Relaxed surfaces of Li11Ti24N36 (P2/m)

Miller indices refer to the conventional cell with roughly a = 5.2 Å, b = 3.0 Å, c = 44.6 Å, beta = 90.0°. A slab's termination, or an adsorbate's site, needn't be the most stable one. Unless it was free, the lattice is the bulk crystal's, which may come from another functional.

A (001) slab (11 Li, 36 N and 24 Ti atoms), relaxed in r2SCAN with the first 56 atoms held:
71
Lattice="2.9976 0 0 0 5.1917 0 0 0 57.7959" pbc="T T F"
N 0 1.691 11.881
N 1.499 4.284 11.881
Li 1.499 2.555 13.278
Li 0 5.153 13.275
N 1.499 0.827 14.748
N 0 3.422 14.748
Ti 0 1.692 15.686
Ti 1.499 4.288 15.686
N 1.499 2.557 17.019
N 0 5.153 17.019
Ti 1.499 0.826 18.342
Ti 0 3.422 18.342
N 0 1.692 19.291
N 1.499 4.287 19.291
Li 1.499 2.555 20.725
Li 0 5.151 20.725
N 1.499 0.823 22.167
N 0 3.419 22.167
Ti 0 1.688 23.113
Ti 1.499 4.284 23.113
N 1.499 2.553 24.441
N 0 5.149 24.441
Ti 1.499 0.822 25.767
Ti 0 3.418 25.767
N 0 1.687 26.714
N 1.499 4.283 26.714
Li 1.499 2.55 28.152
Li 0 5.146 28.152
N 1.499 0.816 29.591
N 0 3.412 29.591
Ti 0 1.682 30.537
Ti 1.499 4.277 30.537
N 1.499 2.546 31.864
N 0 5.142 31.864
Ti 1.499 0.815 33.192
Ti 0 3.411 33.192
N 0 1.68 34.137
N 1.499 4.276 34.137
Li 1.499 2.544 35.58
Li 0 5.14 35.58
N 1.499 0.812 37.014
N 0 3.408 37.014
Ti 0 1.677 37.963
Ti 1.499 4.273 37.963
N 1.499 2.542 39.286
N 0 5.138 39.286
Ti 1.499 0.811 40.619
Ti 0 3.407 40.618
N 0 1.677 41.557
N 1.499 4.272 41.557
Li 1.499 2.544 43.027
Li 0 5.138 43.03
N 1.499 0.815 44.424
N 0 3.408 44.424
Ti 0 1.681 45.39
Ti 1.499 4.273 45.404
N 1.499 0.823 7.419
N 0 3.419 7.419
Ti 0 1.689 8.221
Ti 1.499 4.284 8.221
N 1.499 2.554 9.65
N 0 5.151 9.651
Ti 1.499 0.825 10.895
Ti 0 3.421 10.895
N 1.499 2.553 46.739
N 0 5.134 46.702
Ti 1.499 0.821 47.996
Ti 0 3.363 48.104
N 0 1.638 48.958
N 1.499 4.304 49.032
Li 0 5.168 50.037

A (001) slab (22 Li, 72 N and 48 Ti atoms), relaxed in r2SCAN:
142
Lattice="5.1917 0 0 0 5.9952 0 0 0 59.2869" pbc="T T F"
Li 0.038 0 7.674
N 0.887 1.456 8.843
N 0.887 4.539 8.843
N 3.547 0 8.856
N 3.493 2.998 8.889
Ti 1.807 0 9.732
Ti 1.755 2.998 9.661
Ti 4.357 1.518 9.754
Ti 4.357 4.477 9.754
N 0.047 0 11.137
N 2.634 1.497 11.11
N 0.041 2.998 11.107
N 2.634 4.498 11.11
Ti 3.511 0 12.403
Ti 0.909 1.495 12.389
Ti 3.496 2.998 12.399
Ti 0.909 4.5 12.389
N 1.773 0 13.372
N 4.368 1.501 13.37
N 1.774 2.998 13.367
N 4.368 4.494 13.37
Li 0.045 0 14.766
Li 2.637 1.498 14.767
Li 0.042 2.998 14.762
Li 2.637 4.497 14.767
N 3.505 0 16.24
N 0.909 1.499 16.239
N 3.505 2.998 16.239
N 0.909 4.497 16.239
Ti 1.775 0 17.178
Ti 4.371 1.499 17.178
Ti 1.775 2.998 17.177
Ti 4.371 4.496 17.178
N 0.044 0 18.511
N 2.64 1.499 18.511
N 0.044 2.998 18.511
N 2.64 4.496 18.511
Ti 3.505 0 19.834
Ti 0.909 1.499 19.834
Ti 3.505 2.998 19.834
Ti 0.909 4.496 19.834
N 1.775 0 20.784
N 4.37 1.499 20.784
N 1.775 2.998 20.784
N 4.37 4.496 20.784
Li 0.045 0 22.213
Li 2.64 1.499 22.213
Li 0.045 2.998 22.213
Li 2.64 4.496 22.213
N 3.507 0 23.659
N 0.911 1.499 23.659
N 3.507 2.998 23.659
N 0.911 4.496 23.659
Ti 1.776 0 24.604
Ti 4.372 1.499 24.604
Ti 1.776 2.998 24.604
Ti 4.372 4.496 24.604
N 0.046 0 25.933
N 2.641 1.499 25.933
N 0.046 2.998 25.933
N 2.641 4.496 25.933
Ti 3.507 0 27.259
Ti 0.911 1.499 27.259
Ti 3.507 2.998 27.259
Ti 0.911 4.496 27.259
N 1.776 0 28.206
N 4.372 1.499 28.206
N 1.776 2.998 28.206
N 4.372 4.496 28.206
Li 0.046 0 29.643
Li 2.642 1.499 29.643
Li 0.046 2.998 29.643
Li 2.642 4.496 29.643
N 3.508 0 31.081
N 0.912 1.499 31.081
N 3.508 2.998 31.081
N 0.912 4.496 31.081
Ti 1.777 0 32.028
Ti 4.373 1.499 32.028
Ti 1.777 2.998 32.028
Ti 4.373 4.496 32.028
N 0.047 0 33.354
N 2.643 1.499 33.354
N 0.047 2.998 33.354
N 2.643 4.496 33.354
Ti 3.508 0 34.683
Ti 0.912 1.499 34.683
Ti 3.508 2.998 34.683
Ti 0.912 4.496 34.683
N 1.778 0 35.628
N 4.373 1.499 35.628
N 1.778 2.998 35.628
N 4.373 4.496 35.628
Li 0.048 0 37.074
Li 2.644 1.499 37.073
Li 0.048 2.998 37.073
Li 2.644 4.496 37.073
N 3.51 0 38.503
N 0.914 1.499 38.503
N 3.51 2.998 38.503
N 0.914 4.496 38.503
Ti 1.779 0 39.453
Ti 4.375 1.499 39.453
Ti 1.779 2.998 39.453
Ti 4.375 4.496 39.453
N 0.049 0 40.776
N 2.644 1.499 40.775
N 0.048 2.998 40.775
N 2.644 4.496 40.775
Ti 3.51 0 42.109
Ti 0.914 1.499 42.109
Ti 3.509 2.998 42.109
Ti 0.914 4.497 42.109
N 1.779 0 43.048
N 4.375 1.499 43.048
N 1.779 2.998 43.047
N 4.375 4.496 43.048
Li 0.05 0 44.525
Li 2.647 1.499 44.52
Li 0.047 2.998 44.52
Li 2.647 4.496 44.52
N 3.51 0 45.92
N 0.916 1.497 45.917
N 3.511 2.998 45.915
N 0.916 4.499 45.917
Ti 1.788 0 46.888
Ti 4.375 1.503 46.898
Ti 1.774 2.998 46.884
Ti 4.375 4.493 46.898
N 0.051 0 48.18
N 2.65 1.501 48.177
N 0.045 2.998 48.15
N 2.65 4.495 48.177
Ti 0.927 1.479 49.533
Ti 0.927 4.516 49.533
Ti 3.529 0 49.626
Ti 3.477 2.998 49.555
N 1.792 0 50.398
N 4.397 1.542 50.444
N 1.737 2.998 50.43
N 4.397 4.453 50.444
Li 0.054 2.998 51.613
